Relaxed structures from a DFT study of the aqueous equilibrium [CoF5(H2O)]²⁻ ⇌ [CoF5(OH)]³⁻ + H⁺

They can include metastable forms and fragments. Learned potentials proposed many of the starting structures.

A dissolved species (1 Co, 5 F, 2 H and 1 O atoms, charge -2, singlet), relaxed in B3LYP-D4 in a continuum of water:
9
pbc="F F F"
Co 0.352 -0.015 -0.429
F 1.144 -0.179 -2.092
F -0.638 -1.59 -0.66
F -1.073 0.985 -1.121
F 1.279 1.569 -0.084
F 1.715 -1.003 0.383
O -0.535 0.146 1.336
H -0.993 -0.705 1.463
H -1.251 0.793 1.203

A dissolved species (1 Co, 5 F, 2 H and 1 O atoms, charge -2, singlet), relaxed in B3LYP-D4 in a continuum of water:
9
pbc="F F F"
Co -0.538 0.123 0.048
F -2.164 0.941 0.367
F 0.172 1.674 -0.724
F 0.139 0.642 1.717
F -1.138 -1.479 0.802
F -1.093 -0.449 -1.642
O 1.229 -0.715 -0.273
H 1.695 -0.63 0.578
H 1.699 -0.108 -0.872

A dissolved species (1 Co and 5 F atoms, charge -2, quintet), relaxed in B3LYP-D4 in a continuum of water:
6
pbc="F F F"
Co 0.029 -0.029 0.034
F -1.455 0.951 -0.594
F -0.699 -1.669 -0.721
F 0.784 1.579 0.832
F -0.024 -0.806 1.703
F 1.366 -0.025 -1.255

A dissolved species (1 Co, 5 F, 2 H and 1 O atoms, charge -2, quintet), relaxed in B3LYP-D4 in a continuum of water:
9
pbc="F F F"
Co -0.104 -0.453 -0.496
F -1.68 0.429 -1.269
F 1.003 0.538 -1.643
F 1.487 -1.221 0.368
F -1.17 -1.081 0.928
F -0.319 -1.995 -1.631
O 0.126 1.328 0.881
H 1.045 1.366 1.192
H -0.389 1.089 1.669

A dissolved species (1 Co, 5 F, 2 H and 1 O atoms, charge -2, quintet), relaxed in B3LYP-D4 in a continuum of water:
9
pbc="F F F"
Co -0.164 0.143 0.638
F 1.533 0.935 0.412
F -1.773 -0.815 0.496
F 0.691 -1.435 1.434
F -0.531 0.932 2.358
F -0.983 1.647 -0.332
O 0.286 -0.728 -1.394
H -0.257 -0.227 -2.025
H 1.198 -0.453 -1.589

A dissolved species (1 Co and 5 F atoms, charge -2, quintet), relaxed in B3LYP-D4 in a continuum of water:
6
pbc="F F F"
Co -0.006 0.05 -0.001
F -0.536 -1.621 -0.682
F -0.769 1.628 -0.564
F -1.356 -0.061 1.4
F 1.326 0.233 -1.411
F 1.341 -0.23 1.257

A dissolved species with 12 outer waters (1 Co, 5 F, 26 H and 13 O atoms, charge -2, quintet), relaxed in B3LYP-D4 in a continuum of water:
45
pbc="F F F"
Co -0.505 0.796 0.12
F 0.839 2.135 0.164
F -1.834 -0.555 -0.071
F 0.668 -0.512 0.994
F -1.18 1.358 1.841
F -1.688 2.075 -0.82
O 0.248 0.19 -1.735
H -0.003 0.828 -2.445
H 1.236 0.054 -1.794
O 3.496 1.554 0.143
H 2.571 1.877 0.105
H 3.488 0.982 0.946
O 2.88 -0.33 -1.801
H 3.213 0.319 -1.136
H 2.737 -1.16 -1.288
O -0.795 2.197 -3.286
H -1.468 1.903 -3.919
H -1.269 2.281 -2.421
O 3.001 -0.114 2.317
H 2.109 -0.232 1.919
H 3.443 -0.98 2.169
O -1.762 -2.476 -1.952
H -2.613 -2.929 -1.858
H -1.778 -1.76 -1.276
O 2.075 -2.43 -0.193
H 1.472 -1.777 0.24
H 1.486 -3.078 -0.651
O -4.04 2.946 0.158
H -4.065 2.468 1.016
H -3.185 2.655 -0.231
O 0.379 -4.124 -1.525
H 0.082 -4.858 -0.967
H -0.427 -3.565 -1.665
O -3.752 1.388 2.502
H -2.781 1.398 2.317
H -4.044 0.54 2.102
O -4.223 -1.008 1.09
H -3.365 -0.865 0.63
H -4.896 -0.87 0.407
O 0.698 4.177 1.945
H 1.482 4.709 1.743
H 0.735 3.433 1.306
O 4.081 -2.622 1.624
H 3.356 -2.706 0.955
H 3.898 -3.309 2.282

A dissolved species with 12 outer waters (1 Co, 5 F, 26 H and 13 O atoms, charge -2, quintet), relaxed in B3LYP-D4 in a continuum of water:
45
pbc="F F F"
Co -0.046 0.025 0.866
F 1.631 0.923 0.625
F -1.685 -0.924 1.014
F 0.96 -1.507 1.49
F -0.188 0.675 2.71
F -1.028 1.632 0.255
O 0.061 -0.571 -1.113
H 0.155 0.183 -1.754
H 0.763 -1.239 -1.352
O 0.483 3.239 3.229
H 1.175 3.423 2.562
H 0.22 2.309 3.043
O -2.515 1.675 -1.925
H -2.009 1.727 -1.074
H -3.062 2.474 -1.955
O 2.354 3.429 1.076
H 2.213 2.464 0.929
H 3.313 3.55 1.14
O -3.533 -0.737 -1.013
H -2.929 -0.788 -0.241
H -3.307 0.13 -1.422
O 1.032 -3.894 0.389
H 1.081 -3.034 0.877
H 0.064 -3.962 0.217
O -0.378 -1.137 4.648
H -0.667 -0.642 5.428
H -0.307 -0.46 3.933
O 3.65 -0.584 -0.352
H 4.159 -0.005 -0.94
H 2.931 -0.014 0.005
O -2.394 -2.748 -2.464
H -2.828 -1.97 -2.027
H -1.573 -2.391 -2.836
O 1.982 -2.346 -1.705
H 1.714 -3.019 -1.033
H 2.684 -1.812 -1.264
O -1.726 -3.587 0.13
H -1.699 -2.694 0.532
H -1.936 -3.405 -0.814
O 0.145 1.515 -2.865
H -0.831 1.603 -2.829
H 0.444 2.268 -2.308
O 0.387 3.579 -0.961
H 1.178 3.719 -0.404
H -0.139 2.924 -0.447

A dissolved species with 12 outer waters (1 Co, 5 F, 24 H and 12 O atoms, charge -2, quintet), relaxed in B3LYP-D4 in a continuum of water:
42
pbc="F F F"
Co 1.153 0.997 0.618
F 0.228 2.322 -0.241
F 0.456 -0.301 -0.731
F 1.655 2.233 2.004
F 0.874 -0.303 1.877
F 2.886 0.933 -0.143
O -2.272 -0.059 -0.366
H -2.415 0.853 -0.708
H -1.326 -0.226 -0.561
O -2.261 2.55 -1.364
H -2.056 2.366 -2.312
H -1.379 2.602 -0.943
O -2.512 -3.427 -0.009
H -2.723 -4.368 -0.095
H -2.515 -3.251 0.967
O -1.491 1.94 -3.955
H -0.679 1.407 -3.741
H -2.092 1.316 -4.389
O -1.826 -0.059 2.353
H -0.866 -0.239 2.309
H -2.082 0 1.398
O 2.993 2.01 -2.647
H 3.809 1.712 -3.076
H 3.029 1.629 -1.743
O -2.253 -2.83 2.665
H -1.31 -3.114 2.698
H -2.202 -1.847 2.628
O 0.236 -2.955 -0.227
H 0.349 -1.993 -0.395
H -0.736 -3.109 -0.259
O 0.443 -3.536 2.444
H 0.46 -3.341 1.472
H 0.612 -4.488 2.513
O 5.001 2.235 0.976
H 5.751 1.984 0.417
H 4.233 1.766 0.583
O -0.826 2.586 3.154
H -1.257 1.748 2.891
H 0.083 2.511 2.79
O 0.72 0.509 -3.285
H 1.524 1.07 -3.196
H 0.583 0.168 -2.371

A dissolved species with 12 outer waters (1 Co, 5 F, 24 H and 12 O atoms, charge -2, quintet), relaxed in B3LYP-D4 in a continuum of water:
42
pbc="F F F"
Co 0.701 -1.571 0.309
F 0.639 -0.025 -0.778
F -0.121 -2.608 -1.136
F 1.51 -0.537 1.763
F -0.797 -1.831 1.321
F 2.255 -2.511 0.096
O 0.203 1.479 3.012
H 0.709 0.772 2.552
H 0.171 2.229 2.379
O 1.642 2.485 -0.741
H 1.043 2.922 -0.089
H 1.316 1.558 -0.765
O -2.455 2.287 0.252
H -2.173 1.866 -0.594
H -2.445 1.554 0.915
O -1.454 1.089 -2.059
H -0.727 0.636 -1.577
H -0.989 1.821 -2.527
O -2.22 0.367 2.249
H -1.867 -0.465 1.876
H -1.414 0.791 2.632
O -0.171 3.474 1.076
H -1.052 3.134 0.755
H -0.298 4.414 1.273
O 0.209 3.11 -3.053
H 0.786 2.991 -2.26
H -0.148 4.008 -2.971
O -1.821 -1.596 -3.002
H -1.205 -1.965 -2.331
H -1.792 -0.633 -2.835
O -2.447 -4.864 1.77
H -2.903 -5.715 1.844
H -1.867 -4.96 0.977
O -0.763 -5.071 -0.418
H -1.192 -5.485 -1.182
H -0.527 -4.159 -0.719
O 4.48 -0.902 -0.525
H 4.213 -0.108 -0.009
H 3.753 -1.531 -0.355
O 3.467 1.193 1.057
H 2.771 0.573 1.374
H 2.98 1.781 0.443

A dissolved species with 12 outer waters (1 Co, 5 F, 26 H and 13 O atoms, charge -2, singlet), relaxed in B3LYP-D4 in a continuum of water:
45
pbc="F F F"
Co 0.032 -0.819 -0.937
F 0.937 -0.204 -2.439
F -0.357 -2.429 -1.771
F -1.557 -0.059 -1.59
F 0.398 0.786 -0.067
F 1.619 -1.563 -0.267
O -0.875 -1.435 0.652
H -1.608 -2.082 0.451
H -1.316 -0.682 1.155
O 4.156 -0.986 -0.877
H 3.219 -1.219 -0.67
H 4.575 -0.859 -0.013
O 3.096 1.325 -2.047
H 2.234 0.865 -2.191
H 3.647 0.608 -1.662
O -2.556 2.054 -0.265
H -1.898 2.768 -0.297
H -2.15 1.326 -0.791
O -3.856 -1.344 -1.701
H -3.031 -0.799 -1.653
H -4.591 -0.735 -1.536
O 2.995 3.131 0.06
H 2.763 2.562 0.821
H 3.042 2.5 -0.699
O -0.249 1.692 3.652
H 0.586 1.555 3.134
H -0.123 1.186 4.469
O -2.949 -3.084 0.188
H -3.511 -3.106 0.978
H -3.428 -2.505 -0.456
O -2.115 0.487 1.997
H -2.307 1.143 1.287
H -1.472 0.931 2.601
O -2.3 -2.974 -3.51
H -1.563 -2.757 -2.89
H -3.059 -2.512 -3.112
O 1.903 1.287 2.013
H 2.268 0.402 2.238
H 1.332 1.084 1.231
O 0.205 3.333 -0.795
H 1.106 3.577 -0.503
H 0.205 2.361 -0.642
O 2.526 -1.424 2.24
H 2.109 -1.538 1.352
H 1.916 -1.851 2.86

A dissolved species with 12 outer waters (1 Co, 5 F, 26 H and 13 O atoms, charge -2, singlet), relaxed in B3LYP-D4 in a continuum of water:
45
pbc="F F F"
Co 0.143 -0.016 -0.791
F 1.108 -0.217 -2.376
F -0.69 -1.674 -1.087
F -1.211 0.879 -1.724
F 0.981 1.608 -0.489
F 1.516 -0.873 0.142
O -0.929 0.158 0.8
H -0.753 -0.523 1.506
H -0.907 1.048 1.243
O 1.903 -2.748 -3.003
H 1.566 -1.846 -2.811
H 2.098 -3.104 -2.11
O -0.559 -1.728 2.681
H -0.5 -2.513 2.08
H -1.359 -1.861 3.212
O 1.981 -0.414 2.719
H 1.149 -0.804 3.049
H 1.904 -0.579 1.75
O 3.698 0.463 -2.247
H 4.139 -0.282 -2.68
H 2.742 0.223 -2.26
O -0.92 2.574 2.018
H -1.344 2.614 2.889
H 0.062 2.59 2.175
O 1.749 2.281 1.959
H 1.562 2.047 1.016
H 1.864 1.4 2.382
O -3.849 0.602 -1.375
H -2.875 0.704 -1.493
H -4.079 1.247 -0.689
O 2.369 -3.368 -0.266
H 1.559 -3.802 0.065
H 2.153 -2.417 -0.126
O -1.716 3.305 -0.581
H -1.505 3.148 0.363
H -1.498 2.45 -1.014
O -0.301 -3.599 0.707
H -0.455 -2.919 0.004
H -1.005 -4.254 0.594
O -3.332 -2.019 -0.503
H -2.375 -1.922 -0.692
H -3.684 -1.136 -0.744
O 0.251 5.003 -1.491
H -0.473 4.414 -1.163
H -0.178 5.859 -1.64

A dissolved species (1 Co, 5 F, 1 H and 1 O atoms, charge -3, singlet), relaxed in B3LYP-D4 in a continuum of water:
8
pbc="F F F"
Co -0.087 0.023 -0.273
F -1.28 0.678 1.043
F -0.919 -1.676 -0.182
F 1.136 -0.647 -1.55
F -1.306 0.513 -1.678
F 0.711 1.738 -0.395
O 1.111 -0.461 1.122
H 0.635 -0.168 1.913

A dissolved species (1 Co, 5 F, 1 H and 1 O atoms, charge -3, quintet), relaxed in B3LYP-D4 in a continuum of water:
8
pbc="F F F"
Co -0.282 0.085 -0.035
F -0.984 -1.341 1.205
F 0.473 -1.332 -1.251
F 0.263 1.514 -1.351
F -1.986 0.014 -0.947
F -0.911 1.488 1.223
O 1.445 0.106 0.824
H 1.982 -0.534 0.331

A dissolved species (1 Co, 5 F, 1 H and 1 O atoms, charge -3, quintet), relaxed in B3LYP-D4 in a continuum of water:
8
pbc="F F F"
Co 0.222 0.061 0.169
F 0.618 2.012 0.351
F 1.786 -0.389 1.379
F -0.877 0.132 1.755
F 1.443 -0.05 -1.325
F -0.217 -1.883 -0.048
O -1.307 0.49 -1.016
H -1.667 -0.374 -1.265

A dissolved species (1 Co, 5 F, 1 H and 1 O atoms, charge -3, quintet), relaxed in B3LYP-D4 in a continuum of water:
8
pbc="F F F"
Co 0.091 -0.205 -0.181
F 1.799 0.754 -0.345
F -0.281 0.146 -2.107
F -1.524 -1.293 -0.047
F 0.447 -0.481 1.771
F 1.046 -1.901 -0.639
O -0.839 1.459 0.293
H -0.74 1.522 1.255

A dissolved species with 12 outer waters (1 Co, 5 F, 25 H and 13 O atoms, charge -3, quintet), relaxed in B3LYP-D4 in a continuum of water:
44
pbc="F F F"
Co 0.248 0.753 0.579
F -1.231 -0.547 0.92
F 0.23 0.322 -1.312
F 1.704 2.081 0.235
F -1.133 2.16 0.081
F 0.149 1.359 2.368
O 1.547 -0.647 0.952
H 2.44 -0.337 0.722
O 1.276 -3.174 0.074
H 0.298 -3.229 -0.025
H 1.413 -2.239 0.396
O -2.712 1.356 -1.903
H -3.547 1.789 -1.676
H -2.091 1.629 -1.182
O -1.907 2.351 3.8
H -2.537 2.482 3.056
H -1.12 1.977 3.345
O -1.487 -2.877 -0.34
H -1.43 -2.032 0.168
H -1.318 -2.587 -1.265
O 1.398 -1.727 3.407
H 1.462 -1.318 2.5
H 1.526 -2.674 3.252
O 1.895 -2.968 -2.536
H 2.321 -3.765 -2.884
H 1.74 -3.13 -1.564
O -0.663 -1.764 -2.787
H -0.404 -0.962 -2.28
H 0.178 -2.26 -2.87
O 3.95 0.768 -0.353
H 3.612 0.33 -1.166
H 3.202 1.362 -0.108
O 1.234 4.622 -0.282
H 2.113 5.022 -0.357
H 1.408 3.667 -0.09
O -3.386 2.547 1.422
H -2.534 2.489 0.922
H -3.712 1.62 1.381
O -3.826 -0.205 1.233
H -2.853 -0.336 1.096
H -4.229 -0.43 0.381
O 2.568 -0.259 -2.56
H 1.727 0.019 -2.132
H 2.478 -1.235 -2.617

A dissolved species with 12 outer waters (1 Co, 5 F, 25 H and 13 O atoms, charge -3, quintet), relaxed in B3LYP-D4 in a continuum of water:
44
pbc="F F F"
Co 0.445 -0.196 -0.669
F -0.337 -2.014 -0.302
F 1.568 -1.025 -2.054
F 1.088 1.6 -1.275
F -1.053 0.046 -1.891
F -0.65 0.664 0.762
O 1.82 -0.442 0.62
H 2.524 -0.992 0.241
O -2.822 -2.306 0.532
H -1.89 -2.263 0.201
H -3.239 -1.537 0.086
O -2.543 3.706 -0.887
H -1.583 3.784 -0.656
H -2.839 4.621 -1.001
O -3.52 0.052 -0.85
H -2.613 0.096 -1.238
H -4.111 -0.031 -1.613
O 0.316 2.633 2.261
H -0.086 1.887 1.753
H 1.264 2.38 2.304
O 0.132 3.849 -0.266
H 0.479 3.032 -0.703
H 0.197 3.618 0.688
O 2.909 1.595 1.98
H 3.431 1.243 2.716
H 2.522 0.799 1.52
O -1.667 -2.037 -3.525
H -0.833 -2.554 -3.495
H -1.476 -1.273 -2.937
O 1.002 -1.542 3.03
H 1.325 -1.115 2.201
H 0.036 -1.359 3.018
O -1.707 -0.809 2.68
H -2.198 -1.454 2.126
H -1.339 -0.197 1.996
O 0.863 -3.253 -3.2
H 1.38 -3.309 -4.017
H 1.174 -2.418 -2.754
O 3.574 2.4 -0.673
H 3.564 2.224 0.288
H 2.682 2.092 -0.957
O 0.827 -3.802 1.287
H 0.416 -3.196 0.625
H 0.964 -3.198 2.047

A dissolved species with 12 outer waters (1 Co, 5 F, 25 H and 13 O atoms, charge -3, singlet), relaxed in B3LYP-D4 in a continuum of water:
44
pbc="F F F"
Co -0.659 0.644 -0.644
F -2.177 0.983 0.394
F -1.051 -1.203 -0.683
F 0.832 0.317 -1.753
F -1.716 0.871 -2.224
F -0.27 2.471 -0.638
O 0.377 0.43 0.915
H 0.404 1.317 1.305
O -3.376 2.937 -2.191
H -2.999 3.592 -1.586
H -2.746 2.175 -2.151
O 2.687 -2.853 0.171
H 2.87 -1.92 0.444
H 1.76 -3.006 0.477
O -0.51 -1.181 2.826
H -0.17 -0.552 2.118
H -1.489 -1.115 2.722
O 0.021 -3.104 0.869
H -0.115 -2.611 1.709
H -0.329 -2.46 0.21
O 3.237 1.42 -1.421
H 2.36 1.011 -1.617
H 2.983 2.261 -0.98
O -3.172 -0.738 2.118
H -3.371 -1.465 1.49
H -2.813 -0.04 1.514
O 2.979 -0.206 0.89
H 3.29 0.313 0.117
H 2.002 0.008 0.908
O 0.406 -0.353 5.258
H 1.275 -0.77 5.348
H 0.073 -0.659 4.375
O 2.046 3.577 -0.096
H 1.159 3.178 -0.297
H 2.05 4.43 -0.554
O 1.845 -2.085 -2.414
H 2.188 -2.418 -1.555
H 1.419 -1.231 -2.177
O -3.359 -2.409 -0.157
H -3.111 -3.34 -0.063
H -2.519 -1.949 -0.402
O -0.391 1.862 -4.306
H -0.85 1.486 -3.516
H -1.07 2.387 -4.754

A dissolved species with 12 outer waters (1 Co, 5 F, 25 H and 13 O atoms, charge -3, singlet), relaxed in B3LYP-D4 in a continuum of water:
44
pbc="F F F"
Co 0.576 -0.048 0.193
F -0.711 0.525 1.45
F 0.012 -1.821 0.409
F 1.831 -0.604 -1.097
F -0.725 0.167 -1.204
F 1.146 1.725 -0.019
O 1.861 -0.286 1.542
H 1.618 0.289 2.287
O 2.606 -2.726 2.215
H 3.384 -2.594 2.776
H 2.272 -1.799 2.013
O 2.503 1.058 -3.041
H 2.277 0.469 -2.278
H 2.963 1.812 -2.644
O 4.399 0.217 0.851
H 3.439 0.068 1.087
H 4.639 -0.582 0.357
O -2.937 -4.968 0.031
H -2.804 -4.023 0.303
H -3.739 -5.247 0.496
O -0.251 1.643 -3.348
H -0.479 1.063 -2.58
H 0.725 1.548 -3.395
O -3.267 -0.573 -1.198
H -2.324 -0.278 -1.211
H -3.766 0.212 -0.878
O -0.294 3.544 -1.217
H -0.412 3.101 -2.084
H 0.292 2.898 -0.742
O -4.518 1.724 -0.215
H -4.816 2.297 -0.937
H -3.664 2.127 0.099
O -2.53 -2.375 0.771
H -2.938 -1.765 0.112
H -1.563 -2.169 0.688
O 0.497 1.587 3.551
H -0.035 1.266 2.784
H 0.785 2.476 3.296
O 3.362 -2.736 -0.521
H 2.799 -1.967 -0.765
H 3.179 -2.849 0.437
O -2.148 2.669 0.692
H -1.604 3.055 -0.033
H -1.637 1.87 0.964
